Relaxed structures from a DFT study of an O vacancy near the interface of amorphous HfO2 on amorphous InGaZn4O7

They can include metastable forms and reference structures, such as a clean host or a free molecule. Learned potentials proposed many of the starting structures, and made any amorphous part.

A periodic cell (Ga11Hf40In11O156Zn44), relaxed in HSE06:
262
Lattice="11 0 0 0 11 0 0 0 26.5684" pbc="T T T"
O 4.378 8.646 0.065
O 2.948 6.489 0.604
O 10.956 7.157 0.575
In 1.398 2.63 0.804
O 6.755 8.959 0.907
O 9.656 9.511 0.946
O 1.797 9.977 1.032
Zn 0.021 10.874 0.983
Zn 7.357 7.092 1.128
O 6.144 5.567 1.335
Zn 3.265 0.223 1.434
O 1.284 4.56 1.43
Zn 2.83 8.398 1.379
Zn 5.936 1.787 1.481
O 5.157 10.96 1.618
In 7.926 10.491 1.665
O 10.85 1.623 2
Zn 4.393 6.062 1.968
Zn 10.152 7.939 2.229
O 7.827 1.433 2.3
O 2.628 1.836 2.33
Zn 5.518 9.092 2.473
O 5.423 3.238 2.619
O 8.898 4.141 2.686
Zn 6.917 4.406 2.724
Ga 9.293 2.379 2.788
O 8.416 7.244 2.797
O 4.132 7.859 2.835
Zn 1.467 5.217 3.188
O 3.451 5.427 3.58
O 6.926 9.915 3.63
Zn 1.018 1.792 3.667
In 3.714 3.192 3.674
O 0.131 6.551 3.679
O 10.265 9.191 3.935
In 9.046 5.722 4.137
O 1.716 3.516 4.333
O 9.955 1.877 4.501
Zn 8.187 8.744 4.542
Zn 5.391 10.96 4.478
Ga 3.562 7.017 4.644
O 2.232 8.424 4.587
O 7.11 4.835 4.653
Ga 0.451 8.009 4.787
Zn 10.183 10.957 4.75
O 1.327 0.327 5.041
O 4.922 2.015 5.009
Ga 3.014 10.093 5.086
Zn 6.313 3.299 5.443
O 8.279 7.183 5.68
O 5.05 7.365 5.672
O 10.058 4.947 5.848
Zn 1.06 4.657 5.855
Zn 9.563 3.05 6.088
Zn 6.513 6.113 6.076
O 8.867 10.376 6.073
O 2.399 6.08 6.174
O 5.967 10.808 6.438
Ga 1.216 1.317 6.615
O 0.103 7.936 6.586
O 7.752 2.393 6.715
Zn 4.662 1.308 6.786
Ga 7.651 0.478 6.914
O 0.505 2.98 6.886
O 5.346 4.471 6.873
Zn 5.273 8.912 6.853
O 3.261 9.435 6.944
In 9.474 6.553 7.312
Zn 10.177 9.562 7.346
O 2.854 1.103 7.43
Zn 3.711 5.316 7.454
Zn 2.04 7.735 7.518
O 0.09 0.301 7.675
O 7.63 5.515 7.979
In 6.592 3.654 8.401
O 6.271 8.304 8.428
O 5.239 2.028 8.519
Ga 2.685 10.443 8.504
O 7.692 0.24 8.731
Zn 0.646 3.876 8.683
O 10.678 5.559 8.72
O 9.354 8.391 8.724
O 3.487 6.878 8.76
O 2.604 4.155 8.907
O 1.444 9.111 8.891
Zn 3.315 2.36 9.212
Ga 0.264 0.913 9.415
Zn 5.763 0.516 9.59
In 6.756 6.476 9.601
Zn 4.569 8.297 9.674
O 4.204 10.241 9.657
O 2.056 0.79 9.836
O 10.699 2.585 9.795
In 7.682 9.347 9.82
O 5.364 4.933 10.052
In 10.866 8.932 10.243
Zn 8.291 1.348 10.416
O 7.379 3.121 10.393
In 3.311 5.548 10.411
O 10.113 10.901 10.372
Ga 10.299 5.913 10.453
O 8.457 6.099 10.865
O 6.244 8.028 10.929
O 6.931 0.016 11.094
O 4.056 2.142 11.06
O 0.505 7.149 11.058
Zn 5.574 3.375 11.352
O 8.982 8.888 11.488
In 3.359 0.031 11.554
Zn 8.463 4.252 11.61
O 3.75 7.322 11.582
O 10.486 4.556 11.704
Zn 10.786 2.615 11.751
O 1.613 9.922 11.997
Zn 2.031 8.051 12.085
O 2.441 4.732 12.157
O 9.109 1.604 12.305
Zn 9.487 10.63 12.254
Zn 2.759 2.725 12.42
Zn 8.296 7.392 12.498
Ga 5.193 8.015 12.572
O 4.776 9.815 12.628
O 1.042 1.896 12.993
Zn 0.621 5.47 13.049
Zn 6.45 10.813 12.955
O 5.174 4.001 13.203
O 6.546 7.03 13.412
O 3.75 0.988 13.477
O 8.217 4.102 13.542
O 1.47 7.157 13.709
Zn 1.079 10.889 13.72
O 6.585 1.621 13.835
Zn 3.516 4.991 13.809
Ga 8.31 2.275 13.875
Zn 6.529 5.099 13.945
O 9.56 6.678 13.853
O 10.228 9.981 13.916
Zn 10.774 8.114 14.297
O 7.21 9.593 14.313
O 2.956 3.181 14.452
O 10.969 4.298 14.628
O 4.532 8.15 14.64
Zn 4.105 10.284 14.587
Hf 4.838 2.232 14.706
O 2.235 9.752 14.921
Hf 1.123 2.69 15.016
O 9.345 1.546 15.209
Hf 9.289 5.261 15.3
Hf 2.603 7.723 15.38
Hf 8.79 10.299 15.43
O 3.077 5.759 15.529
Hf 6.551 7.851 15.513
O 0.981 0.849 15.621
O 7.275 5.896 15.596
O 4.8 0.686 16.034
O 5.081 3.778 16.077
O 0.662 7.924 16.109
O 8.498 8.334 16.14
O 8.197 3.768 16.224
O 7.585 0.446 16.598
O 10.289 9.967 16.701
O 1.829 3.293 16.841
Hf 1.347 10.245 16.873
O 5.414 6.569 17.017
O 5.879 9.103 16.994
O 9.813 5.996 17.08
Hf 8.761 2.09 17.225
Hf 3.372 4.623 17.206
O 2.944 8.726 17.159
Hf 6.609 4.722 17.365
Hf 10.172 7.969 17.493
Hf 5.862 0.061 17.68
O 1.945 0.662 18.113
O 10.259 3.488 18.066
Hf 4.506 7.922 18.174
O 10.142 1.012 18.334
O 7.257 2.848 18.327
O 3.007 6.231 18.417
Hf 0.907 2.266 18.538
O 4.909 4.272 18.531
O 0.508 9.237 18.637
O 7.707 5.824 18.74
O 8.829 8.637 18.953
O 4.717 9.883 18.974
O 7.456 0.247 19.066
O 5.104 1.489 19.23
O 2.327 3.796 19.216
Hf 9.589 5.099 19.174
O 0.207 6.661 19.226
Hf 9.313 10.604 19.606
O 5.635 7.418 19.845
Hf 4.197 3.229 20.11
Hf 1.812 5.653 20.115
Hf 7.202 1.995 20.32
Hf 7.678 7.649 20.282
O 8.65 3.616 20.392
Hf 1.111 8.846 20.45
O 0.624 1.979 20.537
Hf 4.387 10.977 20.585
O 2.424 10.335 20.71
O 10.929 4.636 20.77
O 2.682 7.532 20.756
O 8.96 1.122 20.875
O 8.966 6.36 20.954
O 5.903 3.414 21.129
O 10.849 10.343 21.052
O 3.363 1.677 21.202
O 3.521 4.913 21.26
O 8.343 9.507 21.305
O 6.168 0.53 21.473
Hf 10.003 2.733 21.578
Hf 4.715 7.362 21.694
Hf 1.608 0.788 21.934
O 4.779 9.42 21.871
O 10.969 7.911 22.034
O 6.747 7.938 22.164
O 1.383 5.838 22.36
Hf 10.199 5.879 22.482
O 7.847 2.536 22.713
O 5.746 5.874 22.668
Hf 6.675 9.996 22.671
O 1.677 3.033 22.889
Hf 9.969 9.862 22.912
O 10.826 1.118 23.002
Hf 6.52 4.055 22.999
O 1.394 9.701 23.074
O 10.292 3.922 23.23
Hf 2.853 4.514 23.159
O 3.612 7.391 23.385
Hf 1.571 7.651 23.431
O 8.281 5.475 23.476
O 4.596 3.46 23.637
O 8.311 10.879 23.578
O 2.494 0.819 23.832
O 8.887 8.262 23.8
Hf 7.133 7.075 24.116
O 5.71 0.606 24.302
Hf 0.447 2.476 24.521
O 10.977 6.742 24.505
O 6.133 8.919 24.492
Hf 7.735 1.487 24.661
O 2.461 5.691 24.79
Hf 4.065 1.877 24.888
Zn 9.092 4.153 24.926
O 10.714 9.77 24.898
O 7.133 3.561 24.993
Hf 1.786 10.388 25.123
O 9.495 2.127 25.171
O 5.62 6.128 25.268
O 2.115 8.37 25.259
Hf 3.922 7.153 25.445
O 2.361 2.963 25.488
Hf 9.846 8.121 25.69
O 10.967 4.14 25.756
O 3.665 0.102 25.939
O 8.197 7.006 25.93
O 0.796 0.978 26.042
Hf 5.607 10.178 26.048
Zn 5.883 4.396 26.302
O 7.284 0.379 26.355
O 5.063 2.606 26.444
Hf 1.085 5.717 26.351

A periodic cell (Ga11Hf40In11O156Zn44), relaxed in HSE06:
262
Lattice="11 0 0 0 11 0 0 0 26.5684" pbc="T T T"
O 4.371 8.665 0.01
O 2.948 6.495 0.6
O 10.948 7.171 0.571
In 1.37 2.652 0.807
O 6.689 9.031 0.908
O 9.633 9.532 0.939
O 1.801 9.994 1.003
Zn 0.005 10.89 0.988
Zn 7.335 7.145 1.124
O 6.136 5.611 1.325
O 1.268 4.585 1.425
Zn 2.85 8.418 1.362
Zn 3.26 0.243 1.502
Zn 5.918 1.819 1.512
In 7.917 10.515 1.696
O 10.822 1.638 1.996
Zn 4.382 6.065 1.976
O 5.07 0.091 2.121
Zn 10.134 7.957 2.227
O 7.801 1.469 2.311
O 2.584 1.881 2.34
Zn 5.548 9.083 2.546
O 5.392 3.316 2.611
O 8.889 4.17 2.678
Zn 6.911 4.451 2.719
Ga 9.272 2.407 2.792
O 8.406 7.245 2.77
O 4.128 7.877 2.82
Zn 1.435 5.241 3.186
O 3.419 5.462 3.585
O 7.002 9.903 3.618
Zn 0.988 1.829 3.679
In 3.681 3.237 3.663
O 0.113 6.577 3.673
O 10.271 9.214 3.925
In 9.038 5.749 4.134
Zn 5.324 0.128 4.241
O 1.685 3.558 4.338
O 9.934 1.907 4.5
Ga 3.555 7.039 4.648
O 2.228 8.431 4.595
Zn 8.222 8.791 4.596
O 7.109 4.86 4.652
Ga 0.444 8.032 4.781
Zn 10.194 10.98 4.76
O 1.282 0.357 5.047
O 4.885 2.075 4.994
Ga 3.019 10.111 5.088
Zn 6.29 3.334 5.435
O 5.063 7.392 5.637
O 8.285 7.2 5.685
O 10.057 4.972 5.847
Zn 1.055 4.683 5.873
Zn 9.554 3.08 6.086
Zn 6.516 6.136 6.077
O 8.886 10.383 6.085
O 2.407 6.098 6.216
O 5.98 10.849 6.321
Ga 1.201 1.338 6.623
O 0.1 7.945 6.578
Zn 4.65 1.277 6.741
O 7.743 2.414 6.704
Zn 5.344 8.986 6.721
Ga 7.642 0.494 6.882
O 0.495 3.002 6.896
O 5.351 4.51 6.877
O 3.286 9.425 6.951
In 9.482 6.565 7.317
O 2.845 1.107 7.427
Zn 10.201 9.572 7.367
Zn 3.701 5.301 7.489
Zn 2.041 7.74 7.508
O 0.091 0.316 7.691
O 7.647 5.507 7.978
O 6.343 8.325 8.327
In 6.595 3.639 8.38
O 5.236 2.02 8.476
Ga 2.676 10.446 8.487
O 7.683 0.247 8.706
Zn 0.652 3.878 8.699
O 10.68 5.56 8.731
O 9.385 8.389 8.739
O 3.491 6.888 8.839
O 2.618 4.15 8.901
O 1.435 9.111 8.866
Zn 3.327 2.348 9.202
Ga 0.264 0.91 9.432
Zn 4.642 8.35 9.427
Zn 5.76 0.532 9.582
In 6.756 6.447 9.587
O 4.207 10.247 9.623
O 2.057 0.771 9.847
O 10.714 2.583 9.812
In 7.698 9.343 9.775
O 5.366 4.902 10.034
In 10.908 8.931 10.281
Zn 8.284 1.336 10.409
O 7.379 3.106 10.379
In 3.323 5.514 10.447
O 10.113 10.884 10.38
Ga 10.287 5.909 10.461
O 6.095 7.994 10.826
O 8.438 6.104 10.873
O 4.08 2.097 11.044
O 0.503 7.131 11.085
O 6.923 10.986 11.075
Zn 5.58 3.351 11.345
O 8.937 8.875 11.477
In 3.356 10.985 11.538
Zn 8.439 4.242 11.611
O 10.439 4.544 11.711
Zn 10.786 2.612 11.768
O 3.721 6.96 12.013
O 1.62 9.83 11.962
O 2.334 4.618 12.095
Zn 2.057 7.972 12.146
Zn 9.44 10.615 12.25
O 9.096 1.594 12.298
Zn 2.761 2.674 12.403
Zn 8.319 7.379 12.519
Ga 5.194 7.958 12.519
O 4.748 9.743 12.597
Zn 6.409 10.788 12.936
O 1.039 1.839 12.991
Zn 0.585 5.446 13.057
O 5.163 4.008 13.173
O 6.554 7.05 13.403
O 3.756 0.942 13.468
O 8.195 4.095 13.547
Zn 3.492 5.075 13.664
Zn 1.068 10.863 13.7
O 6.564 1.612 13.801
O 1.419 7.121 13.766
Ga 8.29 2.265 13.865
Zn 6.506 5.102 13.944
O 9.562 6.662 13.863
O 10.218 9.972 13.9
Zn 10.761 8.111 14.329
O 7.196 9.608 14.31
O 2.97 3.192 14.413
O 10.953 4.263 14.632
Zn 4.101 10.261 14.605
Hf 4.83 2.235 14.689
O 4.537 8.209 14.749
O 2.208 9.737 14.908
Hf 1.149 2.683 15
O 9.323 1.534 15.201
Hf 9.282 5.245 15.304
Hf 2.603 7.715 15.4
Hf 8.778 10.315 15.415
O 3.113 5.754 15.474
Hf 6.538 7.86 15.514
O 0.982 0.855 15.631
O 7.269 5.897 15.588
O 4.798 0.694 16.035
O 5.111 3.771 16.066
O 0.664 7.945 16.146
O 8.499 8.339 16.123
O 8.198 3.764 16.235
O 7.572 0.458 16.589
O 10.271 9.981 16.69
O 1.857 3.291 16.826
Hf 1.33 10.244 16.869
O 5.418 6.564 17.026
O 5.908 9.102 17.027
O 9.806 5.999 17.08
Hf 8.76 2.082 17.232
Hf 3.396 4.629 17.157
O 2.93 8.739 17.18
Hf 6.614 4.727 17.365
Hf 10.143 7.982 17.483
Hf 5.864 0.07 17.678
O 1.954 0.65 18.115
O 10.275 3.49 18.07
Hf 4.508 7.933 18.171
O 10.157 1.019 18.332
O 7.277 2.872 18.346
O 3.002 6.223 18.38
Hf 0.929 2.263 18.529
O 4.913 4.275 18.517
O 0.445 9.272 18.658
O 7.718 5.845 18.759
O 8.803 8.646 18.943
O 4.719 9.887 18.977
O 7.489 0.278 19.052
O 5.109 1.49 19.224
O 2.337 3.786 19.212
Hf 9.61 5.098 19.174
O 0.219 6.667 19.23
Hf 9.342 10.602 19.603
O 5.627 7.407 19.838
Hf 4.204 3.224 20.093
Hf 1.832 5.65 20.09
Hf 7.679 7.613 20.248
Hf 7.226 2.005 20.325
O 8.672 3.623 20.414
Hf 1.116 8.841 20.442
O 0.657 1.96 20.535
Hf 4.396 10.98 20.585
O 2.701 7.527 20.732
O 2.438 10.324 20.728
O 10.957 4.627 20.759
O 8.986 1.127 20.88
O 8.991 6.36 20.953
O 5.908 3.418 21.124
O 10.872 10.345 21.064
O 3.38 1.676 21.212
O 3.519 4.896 21.26
O 8.371 9.518 21.302
O 6.19 0.529 21.45
Hf 10.051 2.728 21.563
Hf 4.721 7.373 21.689
O 4.809 9.422 21.864
Hf 1.635 0.777 21.962
O 10.99 7.914 22.029
O 6.77 7.928 22.134
O 1.391 5.838 22.361
Hf 10.216 5.876 22.478
Hf 6.728 9.993 22.616
O 7.815 2.52 22.732
O 5.751 5.88 22.662
O 1.676 2.995 22.894
Hf 9.993 9.875 22.918
O 10.84 1.109 23.013
Hf 6.506 4.053 23
O 1.396 9.705 23.1
O 10.298 3.914 23.224
Hf 2.841 4.494 23.151
O 3.617 7.416 23.387
Hf 1.574 7.654 23.436
O 8.294 5.475 23.48
O 8.319 10.877 23.602
O 4.594 3.466 23.652
O 8.908 8.265 23.786
O 2.546 0.779 23.871
Hf 7.153 7.072 24.089
O 5.705 0.623 24.295
O 6.164 8.936 24.442
Hf 0.435 2.474 24.533
O 10.975 6.739 24.502
Hf 7.718 1.497 24.66
O 2.463 5.683 24.78
Hf 4.072 1.889 24.924
Zn 9.091 4.15 24.922
O 10.727 9.784 24.917
O 7.133 3.574 25
O 9.484 2.122 25.179
Hf 1.799 10.38 25.171
O 5.633 6.143 25.251
O 2.096 8.351 25.276
Hf 3.92 7.133 25.438
O 2.351 2.965 25.488
Hf 9.848 8.135 25.688
O 10.96 4.146 25.755
O 8.171 7.069 25.929
O 3.731 0.136 26.04
O 0.797 0.984 26.048
Hf 5.632 10.143 25.954
Zn 5.895 4.418 26.313
Hf 1.08 5.734 26.344
O 7.2 0.419 26.398
O 5.067 2.636 26.471
